Relaxed structures from a DFT study of an O vacancy holding one H in amorphous Ga-Zn oxide (Ga:Zn = 2:1)

They can include metastable forms and reference structures, such as a clean host or a free molecule. Learned potentials proposed many of the starting structures, and made any amorphous part.

A periodic cell (Ga48HO95Zn24, net moment 1 μB), relaxed in HSE06:
168
Lattice="12.7984 0 0 0 12.7984 0 0 0 12.7984" pbc="T T T"
O 7.688 9.283 0.02
Ga 6.7 0.624 0.057
O 0.548 0.479 0.226
Ga 12.456 4.729 0.178
O 10.444 1.404 0.43
O 6.638 4.23 0.503
O 5.146 10.88 0.747
Zn 12.424 7.797 0.841
O 8.85 6.604 0.897
Ga 9.743 12.555 0.856
O 9.695 4.035 0.975
Ga 3.512 1.39 1.09
O 5.397 1.525 1.104
Zn 2.96 4.648 1.131
Zn 6.806 6.362 1.22
O 12.371 3.105 1.287
Zn 9.023 8.545 1.323
Ga 6.447 9.759 1.329
O 7.897 12.656 1.251
Ga 4.009 7.882 1.419
O 11.985 5.939 1.649
O 2.49 2.808 1.669
O 10.91 8.911 1.742
Ga 10.634 2.691 1.756
O 5.79 8.133 1.817
Ga 6.104 3.095 1.921
O 2.896 12.712 1.962
Zn 10.102 5.598 2.116
O 3.742 6.192 2.097
Zn 1.002 12.522 2.066
O 7.766 2.514 2.246
O 1.006 7.724 2.276
Zn 4.11 11.354 2.301
O 10.72 12.081 2.33
Ga 0.919 2.767 2.643
O 0.468 10.663 2.6
O 3.352 9.335 2.665
O 7.533 10.407 2.683
Ga 11.433 10.456 2.652
Ga 7.222 12.199 2.949
O 4.789 3.785 2.959
O 6.674 5.727 3.048
Ga 1.507 9.238 3.122
O 0.382 1.132 3.221
Ga 0.408 6.195 3.218
O 8.585 8.019 3.336
O 10.323 2.176 3.451
O 0.539 4.333 3.516
Ga 4.88 5.745 3.533
O 5.443 12.215 3.498
Zn 11.409 0.579 3.706
Zn 10.485 8.126 3.686
Ga 8.517 2.175 3.865
O 9.608 5.46 4.014
H 5.696 9.731 4.043
Ga 7.993 6.367 4.099
O 8.218 0.319 4.155
O 11.877 7.024 4.29
O 10.777 9.914 4.321
Ga 4.304 9.101 4.366
Zn 7.479 9.281 4.376
Ga 4.204 3.25 4.663
O 4.569 7.331 4.653
O 2.425 3.009 4.777
O 1.601 6.177 4.764
Ga 4.636 0.049 5.02
O 1.652 9.172 4.986
O 2.827 12.477 5.028
O 5.244 1.811 5.177
O 7.922 3.206 5.199
O 4.658 4.927 5.269
Ga 10.937 5.808 5.29
O 11.532 12.337 5.349
Ga 1.152 4.382 5.386
Zn 1.957 1.299 5.691
O 7.483 7.103 5.656
O 7.071 10.575 5.74
Zn 2.537 10.763 5.83
Zn 8.203 12.199 5.829
Ga 1.564 7.559 5.949
Ga 10.928 10.712 5.931
O 12.088 4.641 5.979
O 0.258 2.063 6.121
Ga 6.839 2.326 6.296
Ga 4.405 6.44 6.298
Ga 11.94 0.762 6.614
O 10.218 7.005 6.608
O 4.984 12.379 6.789
O 9.417 11.066 6.898
O 7.744 0.852 7.035
O 2.992 7.248 7.086
Ga 5.942 10.87 7.106
O 10.54 1.764 7.225
O 1.859 4.574 7.171
Ga 8.395 6.751 7.161
O 11.929 9.772 7.182
Zn 11.604 3.383 7.281
O 0.434 7.308 7.379
O 2.828 1.65 7.5
O 5.793 3.003 7.596
Ga 11.574 7.917 7.559
O 5.588 6.463 7.711
O 2.088 10.575 7.732
Zn 4.676 1.369 7.8
O 4.911 9.457 7.779
O 12.652 12.552 8.007
Ga 9.12 1.271 8.237
Ga 2.01 3.097 8.192
O 8.15 5.288 8.216
O 7.883 8.156 8.327
Ga 0.319 10.77 8.272
Zn 6.187 4.72 8.407
Zn 1.877 6.182 8.429
Ga 5.979 8.058 8.511
Ga 8.717 11.166 8.591
O 6.857 11.295 8.689
O 0.225 2.674 8.809
O 10.83 4.325 8.937
Ga 3.44 10.038 8.882
O 8.392 2.596 9.213
O 10.965 7.768 9.272
O 9.523 12.624 9.29
Ga 0.275 0.901 9.411
Ga 9.075 4.265 9.435
O 5.255 1.043 9.712
Ga 9.26 8.299 9.651
O 2.657 3.358 9.914
Ga 12.31 4.03 9.944
O 0.645 5.479 9.926
O 2.51 8.927 10.036
O 9.128 10.071 10.001
O 12.684 10.598 10.03
Ga 5.769 12.089 10.02
O 1.855 0.422 10.117
Zn 6.705 2.35 10.145
O 3.191 6.188 10.134
O 6.073 4.172 10.249
O 5.467 8.249 10.246
O 4.285 11.041 10.196
Zn 3.455 1.699 10.459
Zn 12.312 6.981 10.595
Zn 10.899 11.839 10.612
O 11.817 0.738 10.706
Ga 3.767 7.709 10.88
O 8.656 7.319 11.017
Ga 2.415 4.802 11.096
Ga 1.076 9.655 11.121
O 8.819 4.519 11.278
O 6.766 12.087 11.545
O 12.252 3.341 11.615
Zn 6.875 7.879 11.576
Zn 8.266 10.8 11.683
Ga 5.524 4.806 11.828
O 7.547 1.961 11.949
O 11.318 5.916 11.905
O 0.163 8.292 11.865
Ga 1.828 12.662 11.868
Ga 9.515 6.049 12.033
Zn 3.925 10.445 12.11
O 2.001 10.865 12.149
O 3.407 0.799 12.164
O 3.861 4.241 12.243
Ga 12.089 1.627 12.321
O 9.973 11.437 12.268
O 5.781 6.536 12.355
O 3.582 8.462 12.544
Ga 8.267 3.433 12.745
O 1.433 5.132 12.678

A periodic cell (Ga48HO95Zn24, charge -1), relaxed in r2SCAN:
168
Lattice="12.7984 0 0 0 12.7984 0 0 0 12.7984" pbc="T T T"
Ga 8.267 3.413 0.017
Ga 6.675 0.616 0.05
O 0.561 0.477 0.234
Ga 12.474 4.738 0.194
O 10.451 1.433 0.43
O 6.629 4.257 0.505
O 5.154 10.934 0.744
Ga 9.747 12.572 0.837
O 8.832 6.615 0.908
Zn 12.439 7.819 0.856
O 9.731 4.064 0.984
Ga 3.52 1.38 1.104
O 5.402 1.531 1.131
Zn 2.994 4.653 1.159
Zn 6.755 6.368 1.187
O 7.905 12.698 1.241
O 12.409 3.11 1.301
Zn 9.002 8.564 1.343
Ga 6.452 9.779 1.282
Ga 3.965 7.941 1.481
O 11.99 5.958 1.649
O 2.496 2.807 1.671
O 5.797 8.129 1.682
O 10.902 8.907 1.74
Ga 10.673 2.717 1.77
Ga 6.089 3.126 1.93
O 2.908 12.697 1.972
Zn 10.107 5.635 2.13
O 3.733 6.217 2.113
Zn 1.013 12.516 2.081
O 7.784 2.575 2.207
O 1.023 7.738 2.281
Zn 4.077 11.288 2.338
O 10.72 12.091 2.316
O 7.608 10.42 2.596
Ga 11.438 10.46 2.64
O 0.472 10.665 2.567
Ga 0.952 2.773 2.69
O 3.355 9.363 2.695
Ga 7.218 12.192 2.925
O 4.764 3.816 2.951
O 6.648 5.753 3.033
O 0.388 1.129 3.236
Ga 0.419 6.212 3.229
Ga 1.512 9.25 3.177
O 8.572 8.022 3.364
O 10.329 2.183 3.457
O 0.494 4.339 3.539
O 5.449 12.155 3.502
Ga 4.861 5.805 3.572
Zn 11.407 0.574 3.691
Zn 10.47 8.134 3.697
Ga 8.514 2.187 3.84
H 5.793 9.299 3.791
O 9.595 5.443 4.013
O 8.207 0.333 4.132
Ga 7.974 6.359 4.104
O 11.863 7.027 4.289
Zn 7.4 9.312 4.298
O 10.761 9.93 4.307
Ga 4.388 9.229 4.566
O 2.403 3.008 4.741
Ga 4.19 3.258 4.655
O 4.521 7.361 4.691
O 1.596 6.182 4.782
Ga 4.615 0.036 5.008
O 1.43 9.198 5.022
O 2.812 12.478 5.04
O 5.248 1.809 5.121
O 7.899 3.218 5.169
O 4.644 4.93 5.29
Ga 10.922 5.811 5.291
O 11.521 12.354 5.34
Ga 1.138 4.385 5.403
Zn 1.951 1.275 5.673
O 7.426 6.979 5.693
O 7.044 10.581 5.707
Zn 2.769 10.626 5.778
Zn 8.185 12.19 5.803
Ga 10.935 10.717 5.923
O 12.076 4.662 6.013
Ga 1.536 7.595 5.952
O 0.274 2.099 6.11
Ga 6.819 2.312 6.261
Ga 4.381 6.458 6.318
Ga 11.96 0.783 6.596
O 10.202 7.013 6.61
O 5.017 12.425 6.793
O 9.401 11.057 6.868
O 7.757 0.856 7.008
O 2.964 7.274 7.114
Ga 5.909 10.864 7.079
O 10.552 1.778 7.222
O 1.867 4.587 7.177
Ga 8.392 6.716 7.176
O 11.912 9.784 7.198
Zn 11.596 3.401 7.307
O 0.416 7.29 7.397
O 2.826 1.656 7.488
O 5.786 2.99 7.578
Ga 11.566 7.927 7.563
O 2.128 10.562 7.703
Zn 4.67 1.361 7.806
O 5.548 6.45 7.76
O 4.929 9.443 7.809
O 12.669 12.564 7.99
Ga 9.126 1.261 8.22
Ga 2.018 3.104 8.191
O 8.136 5.263 8.249
Ga 0.365 10.776 8.234
O 7.888 8.143 8.328
Zn 6.17 4.702 8.392
Zn 1.884 6.206 8.446
Ga 5.986 8.048 8.539
Ga 8.716 11.152 8.569
O 6.856 11.284 8.669
O 0.223 2.689 8.808
Ga 3.439 10.008 8.887
O 10.821 4.338 8.962
O 8.405 2.57 9.229
O 10.969 7.756 9.284
O 9.539 12.609 9.269
Ga 0.283 0.908 9.405
Ga 9.064 4.249 9.475
O 5.259 1.037 9.715
Ga 9.259 8.284 9.657
O 2.666 3.361 9.918
O 0.664 5.489 9.938
Ga 12.314 4.045 9.957
O 2.518 8.893 10.049
O 9.15 10.066 9.99
O 12.707 10.608 10.004
Ga 5.766 12.07 10.004
O 1.869 0.442 10.118
Zn 6.72 2.318 10.153
O 6.059 4.127 10.226
O 3.227 6.177 10.161
O 4.268 11.043 10.203
O 5.485 8.291 10.275
Zn 3.478 1.715 10.473
Zn 12.315 6.988 10.598
Zn 10.932 11.816 10.575
O 11.817 0.74 10.7
Ga 3.81 7.689 10.938
O 8.654 7.288 11.015
Ga 2.424 4.8 11.115
Ga 1.09 9.649 11.11
O 8.804 4.495 11.315
O 6.779 12.086 11.526
O 12.289 3.343 11.625
Zn 6.885 7.874 11.594
Zn 8.286 10.812 11.657
Ga 5.515 4.775 11.802
O 11.324 5.897 11.891
O 0.145 8.306 11.868
Ga 1.842 12.664 11.867
O 7.538 1.965 11.964
Ga 9.518 6.032 12.056
Zn 3.929 10.454 12.121
O 2.002 10.867 12.149
O 3.435 0.789 12.168
O 9.991 11.459 12.243
Ga 12.105 1.625 12.321
O 3.863 4.188 12.261
O 5.731 6.521 12.283
O 3.554 8.487 12.573
O 1.455 5.152 12.703
O 7.71 9.293 12.779

A periodic cell (Ga48HO95Zn24, charge -1), relaxed in HSE06:
168
Lattice="12.7984 0 0 0 12.7984 0 0 0 12.7984" pbc="T T T"
Ga 6.688 0.623 0.052
O 0.556 0.484 0.225
Ga 12.468 4.738 0.19
O 10.458 1.416 0.426
O 6.627 4.24 0.505
O 5.148 10.915 0.746
Ga 9.75 12.563 0.841
O 8.84 6.611 0.904
Zn 12.44 7.824 0.861
O 9.711 4.047 0.983
Ga 3.515 1.381 1.103
O 5.398 1.528 1.117
Zn 2.988 4.657 1.157
Zn 6.764 6.364 1.198
O 7.909 12.695 1.24
O 12.39 3.121 1.299
Zn 9.006 8.556 1.345
Ga 6.45 9.775 1.286
Ga 3.974 7.94 1.482
O 11.99 5.955 1.646
O 2.499 2.807 1.681
O 5.799 8.128 1.681
O 10.902 8.914 1.745
Ga 10.659 2.702 1.755
Ga 6.087 3.112 1.926
O 2.909 12.695 1.962
Zn 10.108 5.618 2.122
O 3.738 6.221 2.119
Zn 1.016 12.517 2.077
O 7.768 2.554 2.219
O 1.016 7.738 2.289
Zn 4.084 11.294 2.337
O 10.724 12.082 2.313
O 7.598 10.425 2.596
Ga 11.447 10.458 2.644
O 0.476 10.66 2.569
Ga 0.933 2.776 2.665
O 3.354 9.357 2.693
Ga 7.218 12.194 2.922
O 4.778 3.812 2.955
O 6.651 5.76 3.043
O 0.375 1.137 3.212
Ga 0.412 6.213 3.229
Ga 1.516 9.247 3.176
O 10.32 2.17 3.438
O 8.575 8.024 3.368
O 0.529 4.344 3.524
O 5.451 12.169 3.502
Ga 4.867 5.811 3.571
Zn 11.406 0.571 3.695
Zn 10.471 8.147 3.706
Ga 8.513 2.175 3.838
H 5.78 9.311 3.754
O 9.598 5.452 4.009
O 8.202 0.324 4.134
Ga 7.98 6.363 4.105
O 11.853 7.017 4.281
Zn 7.392 9.315 4.293
O 10.784 9.933 4.314
Ga 4.391 9.233 4.565
Ga 4.197 3.267 4.654
O 4.542 7.371 4.693
O 2.416 3.02 4.773
O 1.583 6.188 4.784
Ga 4.622 0.043 5.008
O 1.442 9.194 5.017
O 5.246 1.817 5.132
O 2.822 12.495 5.052
O 7.916 3.203 5.172
O 4.638 4.942 5.28
Ga 10.925 5.804 5.286
Ga 1.149 4.395 5.395
O 11.503 12.356 5.352
Zn 1.971 1.295 5.706
O 7.447 6.976 5.696
O 7.033 10.575 5.713
Zn 2.757 10.645 5.784
Zn 8.176 12.185 5.806
Ga 10.931 10.717 5.929
O 12.076 4.642 5.984
Ga 1.54 7.598 5.95
O 0.273 2.076 6.127
Ga 6.829 2.311 6.26
Ga 4.389 6.465 6.313
Ga 11.956 0.772 6.608
O 10.213 6.999 6.615
O 5.025 12.428 6.786
O 9.391 11.039 6.867
O 7.767 0.859 7.006
O 2.965 7.264 7.101
Ga 5.902 10.865 7.081
O 10.559 1.773 7.234
O 1.85 4.585 7.183
Ga 8.401 6.712 7.178
O 11.911 9.784 7.199
Zn 11.616 3.393 7.3
O 0.418 7.304 7.391
O 2.836 1.67 7.519
O 5.804 2.992 7.575
Ga 11.567 7.926 7.563
O 2.127 10.567 7.715
Zn 4.685 1.367 7.802
O 5.55 6.453 7.753
O 4.931 9.448 7.824
O 12.67 12.556 7.995
Ga 9.129 1.263 8.219
Ga 2.016 3.113 8.204
Ga 0.363 10.77 8.237
O 8.149 5.263 8.252
O 7.885 8.129 8.333
Zn 6.18 4.705 8.398
Zn 1.872 6.203 8.438
Ga 5.984 8.044 8.537
Ga 8.706 11.154 8.564
O 6.85 11.299 8.666
O 0.23 2.683 8.818
Ga 3.44 10.02 8.893
O 10.829 4.322 8.961
O 8.412 2.567 9.232
O 10.962 7.765 9.278
O 9.539 12.604 9.255
Ga 0.286 0.903 9.402
Ga 9.076 4.243 9.467
O 5.258 1.037 9.717
Ga 9.256 8.289 9.655
O 2.657 3.366 9.93
O 0.649 5.489 9.938
Ga 12.318 4.038 9.959
O 9.124 10.066 9.981
O 12.708 10.599 10.001
Ga 5.767 12.075 10.009
O 1.863 0.434 10.121
O 2.519 8.91 10.055
Zn 6.72 2.326 10.151
O 6.053 4.13 10.232
O 3.204 6.189 10.163
O 4.278 11.041 10.205
O 5.478 8.27 10.27
Zn 3.465 1.705 10.462
Zn 12.304 6.986 10.605
Zn 10.919 11.827 10.577
O 11.823 0.737 10.694
Ga 3.796 7.699 10.926
O 8.663 7.304 11.021
Ga 2.424 4.805 11.117
Ga 1.082 9.653 11.112
O 8.806 4.504 11.305
O 6.775 12.094 11.531
O 12.276 3.339 11.625
Zn 6.886 7.878 11.591
Zn 8.28 10.81 11.662
Ga 5.52 4.779 11.808
O 11.316 5.894 11.897
O 0.144 8.309 11.868
Ga 1.837 12.666 11.87
O 7.541 1.968 11.963
Ga 9.513 6.037 12.05
Zn 3.92 10.444 12.122
O 1.996 10.87 12.142
O 3.412 0.807 12.17
O 9.984 11.46 12.241
Ga 12.099 1.621 12.31
O 3.864 4.219 12.261
O 5.769 6.511 12.292
O 3.563 8.472 12.571
O 1.447 5.139 12.697
Ga 8.261 3.424 12.794
O 7.708 9.294 12.788

A periodic cell (Ga48HO95Zn24, charge +1), relaxed in r2SCAN:
168
Lattice="12.7984 0 0 0 12.7984 0 0 0 12.7984" pbc="T T T"
Ga 6.671 0.575 0.044
O 7.619 9.243 0.027
Ga 12.487 4.727 0.167
O 0.538 0.449 0.266
O 10.415 1.439 0.445
O 6.674 4.168 0.483
O 5.125 11.012 0.764
O 8.962 6.61 0.863
Ga 4.434 7.362 0.865
Zn 12.5 7.877 0.877
Ga 9.752 12.562 0.86
O 9.707 4.051 0.993
Ga 3.511 1.39 1.097
O 5.403 1.486 1.124
Zn 2.896 4.572 1.053
Zn 7.133 6.026 1.203
O 7.897 12.658 1.247
O 12.396 3.105 1.308
Zn 9.02 8.572 1.322
Ga 6.406 9.847 1.311
O 2.458 2.799 1.643
O 12.062 5.991 1.602
O 10.921 8.939 1.718
Ga 10.657 2.714 1.798
Ga 6.126 3.03 1.937
O 3.83 6.025 1.93
O 5.563 8.32 1.95
Zn 10.217 5.626 2.118
Zn 1.025 12.54 2.121
O 2.92 12.788 2.068
O 7.808 2.511 2.25
O 1.053 7.823 2.334
O 10.729 12.1 2.339
Zn 4.09 11.388 2.409
O 0.496 10.703 2.643
Ga 0.941 2.788 2.718
O 7.538 10.404 2.677
Ga 11.467 10.47 2.655
O 4.8 3.695 2.975
O 6.684 5.704 3.014
Ga 7.272 12.211 2.952
O 3.401 9.738 3.146
Ga 0.447 6.265 3.216
Ga 1.611 9.316 3.221
O 0.392 1.143 3.294
O 8.59 7.952 3.271
O 10.351 2.211 3.502
O 0.494 4.385 3.52
Ga 4.866 5.621 3.477
Zn 11.403 0.579 3.728
Zn 10.471 8.137 3.655
O 5.519 12.097 3.697
Ga 4.917 8.817 3.814
Ga 8.542 2.221 3.897
O 9.629 5.377 3.982
Ga 8.026 6.299 4.081
O 8.264 0.348 4.154
O 11.851 7.025 4.258
Zn 7.262 9.071 4.259
O 10.758 9.911 4.304
O 4.39 7.176 4.465
O 2.35 3.007 4.692
Ga 4.147 3.212 4.684
O 1.582 6.227 4.787
H 6.264 11.051 4.929
O 2.745 12.487 5.008
Ga 4.541 0.076 5.079
O 1.465 9.267 5.101
O 5.202 1.799 5.228
O 7.869 3.226 5.219
O 4.681 4.852 5.286
Ga 10.934 5.805 5.27
Ga 1.118 4.436 5.379
O 11.399 12.338 5.389
Zn 1.839 1.31 5.619
O 7.487 7.06 5.615
O 6.893 10.771 5.644
Zn 2.214 10.877 5.801
Zn 8.313 12.306 5.84
Ga 10.852 10.67 5.931
O 12.085 4.675 6.02
Ga 1.55 7.63 5.965
O 0.172 2.071 6.115
Ga 4.356 6.438 6.194
Ga 6.799 2.341 6.335
Ga 11.864 0.768 6.639
O 10.204 6.997 6.593
O 9.255 10.931 6.84
O 4.836 12.384 6.861
O 7.69 0.846 7.072
O 1.871 4.571 7.133
Ga 8.386 6.728 7.138
O 3.002 7.284 7.06
O 10.46 1.793 7.215
O 11.83 9.777 7.234
Ga 5.87 10.952 7.201
Zn 11.561 3.392 7.281
O 2.767 1.649 7.419
O 0.43 7.33 7.41
O 5.571 6.475 7.606
Ga 11.549 7.893 7.57
O 5.778 2.991 7.678
O 1.999 10.65 7.727
Zn 4.591 1.405 7.84
O 4.872 9.489 7.766
O 12.579 12.567 8.034
Ga 1.962 3.085 8.157
O 8.111 5.278 8.207
Ga 9.086 1.26 8.273
O 7.865 8.164 8.279
Ga 0.229 10.782 8.3
Zn 6.13 4.768 8.373
Zn 1.864 6.176 8.366
Ga 5.954 8.051 8.438
Ga 8.713 11.115 8.596
O 6.851 11.304 8.713
O 0.187 2.679 8.805
Ga 3.376 10.121 8.835
O 10.794 4.333 8.935
O 8.363 2.578 9.25
O 9.563 12.572 9.241
O 10.942 7.728 9.29
Ga 0.236 0.915 9.437
Ga 9.035 4.259 9.431
Ga 9.224 8.251 9.636
O 5.215 1.05 9.736
O 2.664 3.345 9.863
O 0.653 5.456 9.894
O 2.42 8.964 9.936
Ga 12.266 4.037 9.957
O 3.182 6.176 10.01
O 9.092 10.023 10.018
Ga 5.733 12.095 10.046
O 1.827 0.414 10.128
Zn 6.645 2.384 10.119
O 12.619 10.621 10.07
O 6.139 4.265 10.245
O 5.476 8.134 10.198
O 4.262 11.019 10.201
Zn 3.413 1.705 10.487
Zn 12.343 6.976 10.58
Zn 10.907 11.826 10.632
O 11.783 0.747 10.742
Ga 3.677 7.76 10.671
Ga 2.382 4.816 11.004
O 8.601 7.248 10.993
Ga 1.04 9.671 11.121
O 8.835 4.469 11.29
O 6.762 12.038 11.542
O 12.296 3.323 11.622
Zn 6.854 7.874 11.55
Zn 8.26 10.765 11.688
Ga 5.538 4.776 11.841
O 11.351 5.851 11.829
O 7.508 1.924 11.925
O 0.183 8.273 11.863
Ga 1.808 12.647 11.885
Ga 9.564 6.013 11.988
O 3.402 0.776 12.175
O 3.856 4.259 12.164
Zn 3.921 10.443 12.164
O 2.004 10.843 12.158
O 9.953 11.429 12.273
Ga 12.097 1.627 12.362
O 3.66 8.405 12.394
O 1.448 5.158 12.614
O 5.821 6.537 12.568
Ga 8.342 3.329 12.731

A periodic cell (Ga48HO95Zn24, charge +1), relaxed in HSE06:
168
Lattice="12.7984 0 0 0 12.7984 0 0 0 12.7984" pbc="T T T"
Ga 6.683 0.585 0.048
O 7.612 9.243 0.032
Ga 12.477 4.729 0.163
O 0.535 0.457 0.253
O 10.426 1.421 0.438
O 6.666 4.166 0.481
O 5.115 10.994 0.767
O 8.957 6.603 0.86
Ga 4.436 7.352 0.861
Zn 12.502 7.881 0.883
Ga 9.754 12.553 0.862
O 9.689 4.036 0.989
Ga 3.503 1.385 1.097
O 5.396 1.487 1.111
Zn 2.888 4.571 1.05
Zn 7.129 6.017 1.209
O 7.9 12.661 1.249
O 12.376 3.123 1.305
Zn 9.018 8.565 1.326
Ga 6.398 9.839 1.312
O 12.06 5.991 1.601
O 2.462 2.795 1.654
O 10.918 8.944 1.724
Ga 10.645 2.701 1.778
Ga 6.116 3.023 1.93
O 3.837 6.02 1.929
O 5.55 8.319 1.943
Zn 10.216 5.613 2.108
Zn 1.023 12.541 2.114
O 2.917 12.78 2.058
O 7.789 2.501 2.253
O 1.052 7.826 2.342
O 10.727 12.09 2.337
Zn 4.093 11.389 2.413
O 0.494 10.699 2.641
Ga 0.919 2.79 2.687
O 7.532 10.408 2.665
Ga 11.47 10.468 2.659
Ga 7.27 12.208 2.949
O 4.811 3.695 2.983
O 6.685 5.715 3.021
Ga 0.445 6.269 3.215
Ga 1.61 9.318 3.225
O 3.396 9.742 3.157
O 0.372 1.153 3.262
O 8.594 7.953 3.276
O 10.337 2.2 3.477
O 0.551 4.394 3.501
Ga 4.87 5.624 3.476
Zn 11.398 0.579 3.73
Zn 10.473 8.149 3.665
O 5.521 12.105 3.699
Ga 4.91 8.814 3.808
Ga 8.537 2.211 3.885
O 9.631 5.388 3.978
O 8.258 0.342 4.149
Ga 8.031 6.303 4.083
O 11.842 7.015 4.248
Zn 7.258 9.078 4.249
O 10.779 9.914 4.312
O 4.392 7.176 4.464
O 2.37 3.017 4.737
Ga 4.159 3.22 4.689
O 1.569 6.237 4.792
H 6.259 11.05 4.935
O 2.758 12.498 5.031
Ga 4.551 0.081 5.082
O 1.471 9.27 5.101
O 5.205 1.804 5.236
O 7.884 3.21 5.214
O 4.68 4.862 5.281
Ga 10.94 5.796 5.263
Ga 1.135 4.445 5.372
O 11.372 12.341 5.397
O 7.503 7.041 5.624
Zn 1.867 1.329 5.665
O 6.882 10.781 5.651
Zn 2.22 10.88 5.808
Zn 8.307 12.307 5.84
Ga 10.848 10.67 5.937
O 12.089 4.65 5.983
Ga 1.552 7.637 5.965
O 0.171 2.042 6.125
Ga 4.361 6.444 6.189
Ga 6.813 2.342 6.331
Ga 11.859 0.754 6.648
O 10.217 6.98 6.597
O 9.251 10.927 6.841
O 4.848 12.391 6.86
O 3.003 7.282 7.048
O 7.707 0.855 7.07
O 1.856 4.574 7.143
Ga 8.399 6.72 7.141
O 10.473 1.787 7.233
O 11.829 9.777 7.234
Ga 5.868 10.958 7.208
Zn 11.586 3.382 7.271
O 0.431 7.343 7.406
O 2.78 1.664 7.46
O 5.567 6.478 7.605
Ga 11.55 7.893 7.57
O 5.798 2.994 7.67
O 2.003 10.648 7.735
Zn 4.612 1.412 7.837
O 4.88 9.496 7.779
O 12.588 12.556 8.032
Ga 1.967 3.101 8.175
O 8.124 5.277 8.214
Ga 9.094 1.262 8.277
O 7.867 8.149 8.28
Ga 0.233 10.773 8.3
Zn 6.143 4.771 8.376
Zn 1.857 6.181 8.362
Ga 5.957 8.048 8.435
Ga 8.707 11.119 8.593
O 6.849 11.323 8.712
O 0.197 2.675 8.812
Ga 3.38 10.127 8.844
O 10.804 4.319 8.933
O 9.565 12.567 9.232
O 8.374 2.574 9.257
O 10.935 7.737 9.284
Ga 0.244 0.908 9.426
Ga 9.05 4.252 9.425
Ga 9.222 8.255 9.635
O 5.216 1.052 9.74
O 2.655 3.351 9.88
O 0.64 5.454 9.9
O 2.429 8.975 9.945
Ga 12.271 4.028 9.957
O 3.159 6.188 10.01
O 9.067 10.022 10.009
O 1.824 0.407 10.129
Zn 6.649 2.39 10.117
O 12.622 10.609 10.064
Ga 5.734 12.102 10.053
O 5.475 8.122 10.191
O 4.272 11.02 10.201
O 6.129 4.265 10.251
Zn 3.402 1.695 10.477
Zn 12.331 6.974 10.588
Zn 10.903 11.828 10.631
O 11.793 0.74 10.728
Ga 3.679 7.759 10.665
Ga 2.375 4.826 11.006
O 8.607 7.261 10.997
Ga 1.038 9.67 11.121
O 8.832 4.48 11.28
O 6.759 12.049 11.549
O 12.276 3.319 11.622
Zn 6.853 7.872 11.551
Zn 8.255 10.764 11.691
Ga 5.536 4.782 11.842
O 11.339 5.851 11.837
O 7.508 1.932 11.928
O 0.182 8.277 11.864
Ga 1.804 12.648 11.884
Ga 9.556 6.019 11.985
O 1.998 10.846 12.149
O 3.381 0.791 12.177
O 3.853 4.297 12.163
Zn 3.911 10.43 12.166
Ga 12.09 1.62 12.342
O 9.947 11.431 12.27
O 3.666 8.388 12.388
O 1.437 5.144 12.612
O 5.828 6.534 12.569
Ga 8.33 3.345 12.714
